Relaxed structures: amorphous SiO2/HfO2 with an oxide layer of 50% Lu and 50% Zr

Each slab has the added oxide between SiO2 below and HfO2 above. Learned potentials melted, quenched and relaxed it. DFT then relaxed only its middle, for up to 12 steps.

A slab (Hf24Lu4O110Si24Zr4), relaxed in r2SCAN:
166
Lattice="10.5 0 0 0 10.5 0 0 0 29" pbc="T T F"
O 0.84 8.941 5.136
O 9.098 7.178 5.378
O 3.725 9.862 5.399
O 5.346 7.885 5.455
O 8.989 4.465 5.64
O 6.382 10.398 5.589
O 1.665 0.791 5.702
O 8.192 1.866 5.795
O 4.191 5.452 5.831
Si 2.143 9.735 5.84
O 2.261 3.598 5.867
O 6.791 5.821 5.855
Si 9.937 8.491 5.915
Si 5.168 9.394 6.022
O 8.937 9.77 6.004
Si 8.383 5.905 6.125
Si 7.77 0.373 6.303
Si 5.375 6.476 6.253
Si 1.586 2.216 6.465
Si 9.028 3.075 6.492
O 0.037 2.566 6.67
Si 2.922 4.879 6.659
O 1.899 6.135 6.897
O 2.336 8.826 7.201
O 10.449 7.977 7.369
O 8.534 5.994 7.75
Si 1.474 7.513 7.677
O 5.347 9.317 7.651
O 7.542 0.557 7.899
O 2.355 1.893 7.851
O 5.153 6.781 7.85
O 8.458 3.424 7.99
O 3.437 4.273 8.089
Si 5.214 8.133 8.765
Si 2.932 2.97 8.904
Si 8.52 4.809 8.86
O 4.345 2.174 9.24
O 1.592 7.232 9.289
Si 7.861 0.596 9.474
O 3.827 8.285 9.552
O 9.939 4.811 9.661
O 9.261 1.406 9.774
O 7.309 4.994 9.907
O 6.232 8.191 10
O 8.293 9.607 10.003
O 6.501 1.083 10.304
O 2.21 3.319 10.268
Si 2.863 7.256 10.334
Si 5.008 1.717 10.603
O 3.523 5.792 10.564
Si 7.474 8.581 10.929
O 1.196 0.813 11.113
Si 10.179 1.391 11.121
Si 10.287 4.491 11.197
O 8.084 7.135 11.296
Si 7.574 5.62 11.382
O 3.931 0.811 11.475
O 5.104 3.125 11.487
O 10.272 2.928 11.638
Zr 2.857 4.465 11.891
O 1.032 5.211 11.853
O 2.652 7.804 11.86
O 8.88 4.857 11.983
O 9.251 0.683 12.218
Si 2.449 1.032 12.181
O 6.367 5.243 12.376
O 7.322 9.295 12.401
Si 5.941 3.703 12.768
O 2.44 2.537 12.899
O 7.224 2.781 13.068
Si 8.606 10.104 13.202
Si 3.413 7.41 13.287
O 2.103 0.178 13.519
O 3.474 5.753 13.466
O 4.858 8.1 13.473
O 9.758 8.988 13.585
Zr 9.063 3.579 13.867
O 5.008 3.585 14.057
O 9.808 5.231 14.293
O 10.312 2.144 14.41
O 7.791 0.207 14.465
O 2.459 7.883 14.512
Lu 6.237 8.99 14.736
Zr 0.834 8.937 14.819
Zr 1.608 1.844 14.875
Lu 6.487 2.109 15.194
O 7.884 3.821 15.49
Lu 3.848 4.701 15.623
O 2.008 3.626 15.713
O 6.957 7.29 15.796
O 1.087 0.131 15.906
O 5.645 0.254 15.904
Lu 8.856 6.047 15.871
O 0.093 7.469 15.94
O 5.026 3.064 16.512
O 5.016 5.57 17.368
O 10.249 5.372 17.51
O 2.345 5.518 17.533
O 7.239 1.957 17.585
O 10.268 2.006 17.563
O 5.042 8.834 17.592
O 2.321 1.905 17.675
O 7.601 5.489 17.69
O 2.272 8.886 17.652
O 7.575 9.026 17.671
Hf 6.253 0.053 17.814
Hf 1.012 3.689 17.822
Hf 6.3 7.253 17.847
O 10.31 9.067 17.825
Hf 6.27 3.867 17.853
Hf 0.908 7.258 17.862
Hf 0.929 0.25 18.007
O 4.704 0.386 19.052
Hf 8.821 1.991 19.103
Hf 3.613 5.526 19.119
Hf 3.612 8.914 19.097
Hf 3.522 2.005 19.23
O 4.745 3.671 19.191
Hf 8.947 5.418 19.229
Hf 8.88 9.022 19.212
O 10.028 3.696 19.38
O 4.771 7.163 19.374
O 10.011 7.162 19.351
O 9.971 0.343 19.476
O 2.24 0.198 19.639
O 7.463 0.242 19.606
O 7.477 3.715 19.593
O 2.195 3.76 19.556
O 2.24 7.182 19.595
O 7.478 7.245 19.589
O 3.364 1.973 21.285
O 8.613 1.984 21.277
O 3.366 5.479 21.284
O 8.616 5.47 21.276
O 3.362 8.975 21.284
O 8.61 8.972 21.276
O 0.838 1.977 21.471
O 6.086 1.977 21.471
O 0.841 5.478 21.476
O 6.089 5.475 21.469
O 0.836 8.977 21.471
O 6.085 8.977 21.472
Hf 1.956 0.226 21.767
Hf 7.202 0.227 21.759
Hf 1.958 3.726 21.767
Hf 7.209 3.726 21.762
Hf 1.957 7.228 21.769
Hf 7.205 7.226 21.759
Hf 4.624 1.974 22.867
Hf 9.871 1.976 22.86
Hf 4.626 5.474 22.865
Hf 9.87 5.474 22.863
Hf 4.62 8.975 22.868
Hf 9.869 8.975 22.86
O 3.329 0.225 23.239
O 8.579 0.228 23.225
O 3.335 3.728 23.237
O 8.582 3.728 23.238
O 3.332 7.228 23.24
O 8.58 7.223 23.229
O 0.519 0.226 23.289
O 5.772 0.226 23.291
O 0.523 3.724 23.291
O 5.777 3.725 23.29
O 0.521 7.227 23.292
O 5.775 7.225 23.288

A slab (Hf24Lu4O110Si24Zr4), relaxed in r2SCAN:
166
Lattice="10.5 0 0 0 10.5 0 0 0 29" pbc="T T F"
O 9.739 0.756 5.113
O 1.187 9.284 5.243
O 9.006 8.667 5.441
O 8.738 3.546 5.54
O 8.251 6.157 5.524
Si 10.173 9.781 5.699
O 3.973 8.956 5.842
O 2.245 6.961 5.9
O 6.047 0.08 5.958
Si 9.345 2.083 6.024
O 5.645 2.652 6.049
O 3.972 4.904 6.049
O 6.487 8.022 6.111
Si 2.411 8.58 6.114
Si 8.047 7.609 6.238
Si 8.325 4.835 6.461
Si 5.438 9.182 6.517
O 3.032 2.526 6.567
O 0.265 2.458 6.69
Si 4.377 3.445 6.681
Si 6.451 1.424 6.761
Si 2.793 5.747 6.828
O 8.058 1.578 6.884
Si 1.647 2.975 7.322
O 1.712 4.614 7.3
O 6.914 4.845 7.308
O 10.213 9.863 7.32
O 9.506 5.06 7.574
O 2.159 9.079 7.65
O 8.411 7.379 7.847
O 3.34 6.514 8.14
O 4.755 3.789 8.241
O 0.404 7.352 8.243
O 5.422 9.258 8.16
O 5.941 1.275 8.294
Si 0.667 8.96 8.264
Si 9.608 6.411 8.472
Si 6.05 4.673 8.689
O 1.731 2.239 8.751
Si 5.22 0.075 9.12
O 5.558 6.075 9.346
O 3.74 0.626 9.486
Si 3.999 6.293 9.558
O 6.969 3.956 9.754
O 0.636 9.415 9.813
Si 2.719 1.824 9.988
O 9.435 6.011 10.019
O 6.016 10.089 10.434
O 3.345 3.067 10.738
O 1.554 1.131 10.914
O 7.495 1.662 10.918
O 3.338 6.242 10.931
Si 7.408 3.249 11.125
Si 0.829 10.177 11.241
O 0.779 4.499 11.296
Si 9.811 5.126 11.347
O 8.945 3.689 11.388
Si 6.601 0.51 11.623
O 9.988 0.222 11.949
Lu 2.755 4.528 12.245
O 5.274 1.218 12.304
O 6.37 3.616 12.299
Lu 0.204 2.336 12.429
O 1.752 9.461 12.353
O 9.287 5.856 12.661
O 7.357 10.277 12.809
Si 5.367 2.649 13.177
O 9.618 8.238 13.511
O 1.837 1.343 13.613
O 3.995 3.341 13.577
O 1.079 3.828 13.787
Si 1.958 10.215 13.861
O 2.709 5.842 14.036
Si 9.438 6.742 14.045
Hf 9.225 10.124 13.957
O 9.68 1.728 14.189
O 3.35 9.605 14.418
Lu 5.76 10.318 14.469
O 5.949 2.088 14.555
O 5.709 8.257 14.642
Si 1.465 5.101 14.815
O 0.628 10.036 14.801
O 0.188 6.088 14.857
O 8.19 6.668 15.066
Lu 3.717 7.48 15.195
O 7.864 9.751 15.38
Zr 0.768 2.141 15.498
Zr 4.352 2.387 16.011
O 1.687 4.143 16.128
Zr 7.015 7.886 16.124
O 2.387 1.291 16.26
O 5.227 0.536 16.365
O 5.197 3.981 16.555
O 2.364 6.763 16.588
O 5.244 6.844 16.61
O 10.384 1.48 17.198
O 7.416 6.789 17.923
O 7.105 9.356 17.942
O 3.982 1.937 18.027
Hf 5.566 5.392 17.99
Hf 1.742 5.62 17.999
Hf 1.924 0.333 18.072
O 7.19 1.452 18.117
O 0.044 4.299 18.148
O 10.483 6.841 18.092
O 0.254 9.644 18.121
O 3.623 9.658 18.139
O 7.34 4.285 18.188
Zr 8.898 0.322 18.26
Hf 5.437 0.411 18.412
O 3.6 4.804 18.387
Hf 8.949 5.587 18.612
O 1.817 1.794 19.39
O 5.29 7.076 19.409
O 2.076 7.075 19.481
Hf 7.189 2.879 19.636
Hf 3.726 3.181 19.632
Hf 7.124 8.125 19.597
Hf 0.213 8.215 19.583
O 9.102 1.751 19.672
Hf 0.221 3.02 19.671
Hf 3.663 8.296 19.666
O 8.879 9.565 19.948
O 5.449 1.794 19.951
O 5.498 4.305 20.017
O 8.871 7.031 20.024
O 1.875 4.253 20.13
O 1.915 9.568 20.091
O 5.485 9.555 20.07
O 8.943 4.269 20.174
O 0.165 3.16 21.745
O 3.69 3.16 21.748
O 0.18 8.41 21.743
O 3.7 8.412 21.741
O 7.19 8.409 21.746
O 7.178 3.158 21.751
O 0.181 0.438 21.936
O 3.685 0.439 21.934
O 7.184 0.439 21.943
O 0.182 5.686 21.943
O 3.688 5.687 21.944
O 7.184 5.689 21.949
Hf 1.933 4.58 22.228
Hf 5.435 4.574 22.237
Hf 8.93 4.573 22.234
Hf 1.934 9.829 22.221
Hf 5.436 9.825 22.224
Hf 8.932 9.824 22.227
Hf 0.177 1.911 23.328
Hf 3.682 1.91 23.329
Hf 7.18 1.911 23.336
Hf 0.186 7.163 23.329
Hf 3.691 7.165 23.328
Hf 7.188 7.165 23.335
O 1.931 0.77 23.746
O 1.924 3.21 23.695
O 5.429 3.207 23.713
O 8.923 3.208 23.712
O 1.941 8.463 23.692
O 5.441 8.461 23.704
O 8.937 8.46 23.706
O 5.427 0.765 23.752
O 8.932 0.765 23.754
O 1.937 6.023 23.752
O 5.435 6.019 23.76
O 8.939 6.018 23.758

A slab (Hf24Lu4O110Si24Zr4), relaxed in r2SCAN:
166
Lattice="10.5 0 0 0 10.5 0 0 0 29" pbc="T T F"
O 8.508 2.124 5.33
O 8 7.351 5.341
O 0.157 7.94 5.298
O 2.84 7.321 5.38
O 0.565 1.267 5.484
O 5.411 6.386 5.545
O 2.162 9.77 5.494
O 5.884 2.443 5.569
O 3.276 1.653 5.701
O 7.429 4.682 5.698
O 9.048 9.944 5.696
Si 1.643 8.293 5.877
Si 9.2 8.319 5.947
Si 9.534 1 5.963
Si 7.337 3.072 6.003
Si 6.974 6.236 6.016
Si 1.981 0.748 6.11
Si 3.934 6.487 6.239
Si 4.66 1.943 6.519
O 3.195 5.057 6.464
O 4.979 0.571 7.335
O 9.196 7.953 7.55
O 1.437 8.235 7.474
O 9.583 1.3 7.566
O 7.467 2.858 7.612
O 4.41 3.12 7.608
O 7.012 6.582 7.618
O 4.149 7.168 7.681
O 1.915 0.639 7.755
Si 3.121 4.091 7.752
O 1.792 3.168 7.884
O 7.395 0.229 8.182
Si 8.22 1.629 8.37
Si 5.835 0.018 8.588
Si 8.152 7.243 8.578
Si 1.863 1.843 8.847
O 2.924 5.032 9.019
O 5.369 9.055 8.995
Si 1.506 8.264 9.064
Si 4.383 7.771 9.155
O 8.866 6.102 9.523
O 1.058 6.797 9.546
O 3.006 8.467 9.642
O 5.664 1.29 9.662
O 7.658 8.308 9.689
O 0.538 9.385 9.687
O 3.186 1.924 9.766
O 8.486 1.855 9.915
O 0.749 1.788 10.004
Si 1.701 5.42 10.029
O 0.38 4.476 10.134
O 4.846 6.603 10.205
Si 4.598 2.24 10.439
O 4.811 3.85 10.619
Si 9.483 5.201 10.73
O 8.293 4.12 11.094
Si 4.327 5.348 11.174
Si 7.715 8.849 11.226
O 2.666 5.469 11.338
Si 0.149 9.467 11.266
Si 8.403 2.532 11.361
O 9.064 9.749 11.398
O 6.503 9.915 11.525
Si 0.814 1.741 11.634
O 4.668 1.533 11.927
O 0.601 8.119 11.947
O 0.948 0.182 12
O 9.854 2.36 12.131
O 10.056 5.656 12.177
O 7.702 7.617 12.249
O 7.236 1.873 12.261
Si 6.073 0.717 12.405
O 1.847 2.587 12.543
O 4.794 5.559 12.694
Lu 0.44 4.098 13.459
Zr 0.57 7.263 13.712
O 5.528 0.314 13.841
Lu 3.408 1.533 14.039
O 1.792 5.632 14.007
Zr 3.739 6.529 14.189
Zr 7.427 7.145 14.198
O 2.51 8.142 14.254
O 5.427 7.755 14.366
O 9.463 6.424 14.624
O 0.143 8.939 14.82
O 7.628 8.906 15.14
O 1.521 1.161 15.193
O 10.048 3.664 15.263
O 7.176 5.541 15.332
O 4.223 2.772 15.417
Zr 5.631 9.498 15.612
Hf 1.864 9.568 15.739
O 3.725 10.492 15.687
O 9.034 0.929 15.986
O 4.112 5.846 15.962
Lu 5.729 4.278 16.282
Hf 9.282 9.481 16.287
Hf 9.069 5.313 16.518
O 6.179 0.604 16.568
Hf 0.084 2.162 16.566
O 9.2 7.447 17
O 2.456 8.188 17.135
Hf 3.854 1.526 17.223
O 7.796 3.867 17.2
O 0.636 10.072 17.272
O 5.292 8.438 17.358
O 2.045 2.416 17.59
O 0.035 4.235 17.647
O 5.371 2.694 17.784
Hf 3.828 6.846 17.839
Hf 7.542 1.151 17.942
O 8.368 9.714 18.061
O 9.357 1.97 18.234
O 5.374 5.433 18.202
O 3.674 0.065 18.577
O 2.53 5.59 18.595
O 8.697 5.766 18.747
Hf 8.787 7.79 18.979
Hf 1.803 3.855 19.072
Lu 1.843 9.233 19.063
Hf 8.964 3.826 19.169
Hf 5.39 9.356 19.274
O 6.436 0.471 19.367
Hf 5.372 3.891 19.383
O 3.689 8.028 19.632
O 3.585 3.044 19.733
O 7.158 3.011 19.734
O 0.102 8.104 19.714
O 6.931 8.044 19.761
O 0.181 3.118 19.92
O 1.846 4.124 21.419
O 5.343 4.131 21.416
O 8.845 4.125 21.414
O 1.847 9.373 21.418
O 5.345 9.38 21.415
O 8.841 9.376 21.415
O 1.844 1.595 21.611
O 5.344 1.603 21.609
O 8.845 1.598 21.611
O 1.844 6.845 21.612
O 8.845 6.848 21.605
O 5.344 6.853 21.615
Hf 0.095 2.712 21.9
Hf 3.593 2.716 21.9
Hf 7.095 2.717 21.898
Hf 0.095 7.962 21.897
Hf 3.593 7.965 21.902
Hf 7.095 7.967 21.898
Hf 1.844 0.126 23.002
Hf 5.344 0.13 22.999
Hf 8.843 0.127 23
Hf 1.843 5.376 23.004
Hf 5.343 5.379 23.003
Hf 8.844 5.378 22.998
O 0.094 1.274 23.429
O 3.593 1.276 23.426
O 7.093 1.277 23.424
O 0.094 4.082 23.372
O 3.595 4.084 23.375
O 7.095 4.085 23.371
O 0.091 6.525 23.426
O 3.592 6.525 23.43
O 7.097 6.527 23.425
O 0.092 9.332 23.369
O 3.595 9.334 23.375
O 7.094 9.335 23.373

A slab (Hf24Lu4O110Si24Zr4), relaxed in r2SCAN:
166
Lattice="10.5 0 0 0 10.5 0 0 0 30" pbc="T T F"
O 2.934 7.616 5.48
O 2.021 5.082 5.634
O 2.283 10.496 5.848
O 10.009 3.853 5.999
O 4.697 5.555 6.038
Si 3.159 6.142 6.164
O 1.854 2.555 6.254
O 7.084 4.106 6.255
Si 1.091 3.98 6.432
Si 2.674 8.983 6.362
O 6.705 0.15 6.613
Si 2.622 1.268 6.832
O 4.266 1.364 6.82
Si 8.585 3.684 6.846
O 9.384 10.019 6.809
Si 6.032 5.204 6.929
O 4.204 9.258 6.94
Si 5.177 0.056 7.219
O 8.49 2.088 7.189
O 6.965 6.523 7.182
O 1.292 8.655 7.194
Si 8.154 0.487 7.34
O 9.471 7.399 7.412
Si 10.236 8.835 7.605
O 2.877 6.383 7.752
O 1.141 4.42 7.999
O 8.774 4.814 8.026
Si 8.352 6.4 8.044
O 2.164 1.002 8.392
O 5.543 4.683 8.402
Si 2.068 5.465 8.815
O 5.476 10.496 8.782
O 8.065 0.122 8.918
O 4.152 2.494 9.199
O 10.206 9.215 9.186
O 8.033 6.867 9.533
Si 4.615 4.002 9.56
O 3.2 4.804 9.743
Si 2.938 1.541 9.767
O 1.151 6.248 9.959
Si 9.135 10.081 9.987
Si 5.101 10.261 10.317
O 3.56 0.218 10.488
O 9.863 0.819 10.723
O 5.252 8.689 10.743
O 2.149 2.352 10.894
O 5.317 4.078 10.971
Si 8.279 7.407 11.014
O 8.457 9.029 11.039
O 6.085 0.634 11.241
Si 0.689 6.489 11.516
O 9.555 6.613 11.595
O 8.063 2.479 11.822
O 6.932 6.952 11.841
Si 9.454 1.722 11.997
O 1.282 7.857 12.166
Si 5.765 8.106 12.165
Lu 6.837 4.23 12.325
O 1.012 5.224 12.516
Lu 2.29 3.504 12.59
O 0.099 2.614 12.701
Hf 7.01 0.636 12.958
O 4.485 7.586 13.015
O 6.549 9.211 13.01
O 9.062 0.627 13.201
O 6.025 2.344 13.496
Si 1.229 8.643 13.605
O 1.621 10.19 13.584
O 5.612 5.199 13.69
O 8.204 4.892 13.974
Zr 10.076 4.475 14.306
O 10.282 8.499 14.319
Lu 0.438 1.165 14.48
O 3.771 3.363 14.497
O 1.387 3.262 14.621
O 2.341 7.747 14.598
Si 4.031 7.877 14.554
Si 5.233 2.779 14.825
O 4.35 9.458 14.854
O 6.883 10.478 15.128
Zr 6.537 5.757 15.218
O 7.577 7.445 15.286
O 0.058 5.879 15.515
Hf 8.695 9.023 15.507
O 4.743 6.935 15.638
O 4.84 1.443 15.727
O 9.603 3.032 15.729
Si 5.358 10.384 15.695
O 6.288 3.614 15.756
O 9.626 0.384 15.937
Zr 2.529 3.367 16.302
O 1.592 1.376 16.606
Zr 1.181 7.103 16.573
O 2.382 5.32 16.668
O 9.962 8.215 16.904
O 1.943 9.143 16.885
O 4.34 3.784 17.247
Hf 9.457 1.881 17.267
O 5.217 9.935 17.261
O 7.971 9.444 17.505
Si 1.531 0.046 17.575
O 7.531 4.783 17.706
O 7.504 1.759 17.826
Hf 6.221 3.364 17.838
O 0.069 0.287 18.401
O 2.11 3.559 18.503
Hf 3.547 5.176 18.549
O 2.356 6.989 18.458
Lu 3.751 8.682 18.534
O 10.405 6.571 18.628
Hf 6.681 10.481 18.59
O 9.959 3.398 18.678
O 4.941 6.681 18.806
Hf 9.248 8.483 18.759
O 2.463 10.457 18.918
Hf 8.992 5.158 19.052
O 7.913 7.058 19.238
O 5.371 3.998 19.57
O 5.558 9.132 19.718
O 5.75 1.212 19.96
O 0.326 8.707 20.107
Hf 1.079 3.425 20.188
Hf 1.339 6.918 20.246
O 7.941 9.825 20.173
Hf 6.168 7.268 20.263
O 2.684 5.196 20.435
Hf 0.947 0.194 20.453
O 3.15 8.249 20.632
O 2.35 1.798 20.657
O 7.94 4.59 20.705
O 10.483 5.191 20.744
O 10.255 1.789 20.802
Hf 6.185 3.822 21.424
Hf 6.239 0.007 21.491
O 5.307 5.805 21.542
O 7.701 7.037 21.854
O 7.084 2.083 21.983
O 5.681 8.456 22.103
O 2.154 10.264 22.101
O 1.789 3.62 22.227
O 2.007 6.88 22.241
O 10.164 10.239 22.225
Hf 3.365 1.628 22.363
Hf 8.971 1.485 22.515
O 4.413 3.446 22.516
Hf 3.308 5.241 22.541
Hf 9.004 5.308 22.481
O 10.05 7.098 22.479
Hf 3.596 8.665 22.55
O 9.659 3.404 22.72
O 4.592 0.089 22.788
Hf 8.667 8.608 22.886
O 7.664 10.401 22.884
O 7.095 4.821 23.261
Hf 6.221 6.685 23.34
O 4.226 6.831 23.601
Hf 0.972 10.338 23.814
Hf 0.796 3.453 23.921
Hf 0.91 6.991 23.94
O 2.184 1.67 24.026
O 10.18 1.488 24.208
O 2.177 5.095 24.249
O 2.265 8.716 24.18
O 10.2 5.279 24.261
O 7.497 7.811 24.291
O 10.238 8.748 24.365

A slab (Hf24Lu4O110Si24Zr4), relaxed in r2SCAN:
166
Lattice="10.5 0 0 0 10.5 0 0 0 29" pbc="T T F"
O 0.076 7.246 5.083
O 2.615 6.814 5.259
O 7.717 6.801 5.613
O 3.907 4.44 5.664
O 1.752 9.341 5.725
O 5.443 2.107 5.75
O 6.523 4.466 5.801
Si 1.427 7.761 5.835
O 3.986 0.092 5.91
O 5.176 6.732 5.902
Si 9.23 7.217 6.013
Si 3.738 6.014 6.092
O 6.92 10.473 6.096
Si 5.208 3.607 6.227
O 9.103 8.836 6.198
Si 5.449 0.635 6.429
Si 6.545 5.991 6.369
Si 2.524 10.424 6.657
O 1.488 1.186 6.883
Si 8.323 10.082 6.866
O 9.348 0.839 7.068
O 10.342 3.313 7.097
O 9.539 5.99 7.057
O 1.266 7.563 7.452
Si 0.108 1.765 7.577
O 3.376 6.123 7.677
O 5.057 3.62 7.843
Si 10.142 4.735 7.877
O 5.37 0.556 8.049
O 6.45 5.825 8.019
O 2.964 9.984 8.176
O 7.96 9.428 8.293
Si 2.001 6.512 8.448
O 1.083 5.178 8.488
Si 5.653 4.68 8.907
O 9.07 4.403 9.003
Si 4.172 0.146 9.055
O 0.273 1.62 9.158
O 9.876 8.232 9.75
Si 8.338 8.8 9.763
O 6.721 3.83 9.875
O 4.615 5.465 9.864
O 1.869 7.22 9.936
O 3.515 1.285 10.009
O 4.883 9.542 9.993
Si 8.314 3.903 10.316
O 7.497 7.509 10.41
Si 0.282 2.276 10.627
O 1.02 3.708 10.69
Si 0.55 7.829 10.834
O 8.073 10.017 10.801
O 9.177 2.628 10.921
O 8.404 5.107 11.386
Si 4.562 6.112 11.357
O 1.27 1.341 11.543
Si 4.545 9.22 11.533
Si 2.928 1.181 11.562
O 4.202 7.659 11.59
Si 7.54 6.445 11.666
O 0.227 6.512 11.777
Zr 1.473 5.008 12.038
O 6.033 5.845 11.979
O 0.587 8.953 11.96
O 3.324 10.143 12.034
Si 7.254 0 12.117
O 6.72 1.483 12.086
O 3.413 5.307 12.111
O 5.92 9.47 12.4
O 3.688 2.218 12.506
Lu 5.647 2.971 13.124
O 8.037 7.084 13.065
O 8.119 9.997 13.412
Lu 9.752 8.629 13.62
O 1.309 4.236 13.817
O 7.355 4.062 14.04
O 4.009 4.1 14.528
Lu 6.583 8.884 14.619
O 6.052 1.908 14.935
Si 2.423 3.762 14.884
O 5.806 6.874 14.9
Zr 7.553 5.809 14.981
O 2.253 2.184 15.217
O 4.692 9.735 15.18
O 10.34 9.738 15.337
O 8.613 7.648 15.408
O 9.466 1.852 15.551
O 3.172 7.5 15.603
Lu 4.186 1.293 15.792
Hf 7.755 2.717 15.797
Zr 4.301 5.795 15.805
Hf 0.694 0.966 16.14
O 8.8 4.606 16.149
Si 3.572 8.973 16.144
O 2.352 4.733 16.2
O 2.494 10.198 16.218
O 6.127 4.713 16.347
O 7.212 9.639 16.482
Zr 9.203 9.075 16.977
O 4.451 8.67 17.532
O 7.303 1.699 17.561
O 1.146 2.473 17.649
O 0.074 0.085 17.837
O 4.591 0.816 17.794
O 10.082 7.476 17.835
O 4.214 3.384 17.901
Hf 9.17 5.433 17.917
O 4.182 5.928 17.885
O 7.389 6.452 17.892
Hf 6.082 9.985 18.157
Hf 2.391 4.301 18.275
Hf 5.931 4.685 18.414
O 0.593 5.216 18.394
O 8.036 4.007 18.77
O 8.07 9.212 18.803
O 2.245 8.276 19.185
Hf 4.017 7.439 19.34
Hf 0.858 1.446 19.355
Hf 4.184 1.956 19.458
Hf 7.622 2.134 19.498
Hf 0.8 6.997 19.468
Hf 7.469 7.502 19.607
O 5.717 8.563 19.623
O 2.392 3.021 19.76
O 5.834 3.217 19.797
O 6.054 0.709 19.901
O 2.52 5.842 19.898
O 2.523 0.548 19.955
O 9.401 1.227 19.962
O 5.856 6.032 19.955
O 9.28 6.302 19.968
O 0.664 1.927 21.622
O 4.155 1.927 21.621
O 7.661 1.922 21.619
O 0.667 7.174 21.602
O 4.15 7.175 21.604
O 7.66 7.168 21.6
O 0.662 4.645 21.814
O 4.162 4.646 21.814
O 7.662 4.64 21.805
O 0.665 9.899 21.804
O 4.16 9.899 21.804
O 7.662 9.895 21.798
Hf 2.412 0.518 22.102
Hf 5.913 0.512 22.096
Hf 9.414 0.512 22.097
Hf 2.412 5.762 22.093
Hf 5.913 5.756 22.088
Hf 9.412 5.756 22.088
Hf 0.662 3.175 23.209
Hf 4.162 3.176 23.208
Hf 7.662 3.173 23.205
Hf 0.664 8.422 23.189
Hf 4.16 8.424 23.19
Hf 7.663 8.421 23.184
O 2.411 1.88 23.584
O 5.912 1.877 23.574
O 9.412 1.875 23.577
O 2.412 4.324 23.627
O 5.915 4.322 23.627
O 9.409 4.32 23.626
O 2.411 7.129 23.567
O 5.91 7.128 23.555
O 9.413 7.125 23.556
O 2.412 9.572 23.621
O 5.914 9.568 23.616
O 9.411 9.565 23.614
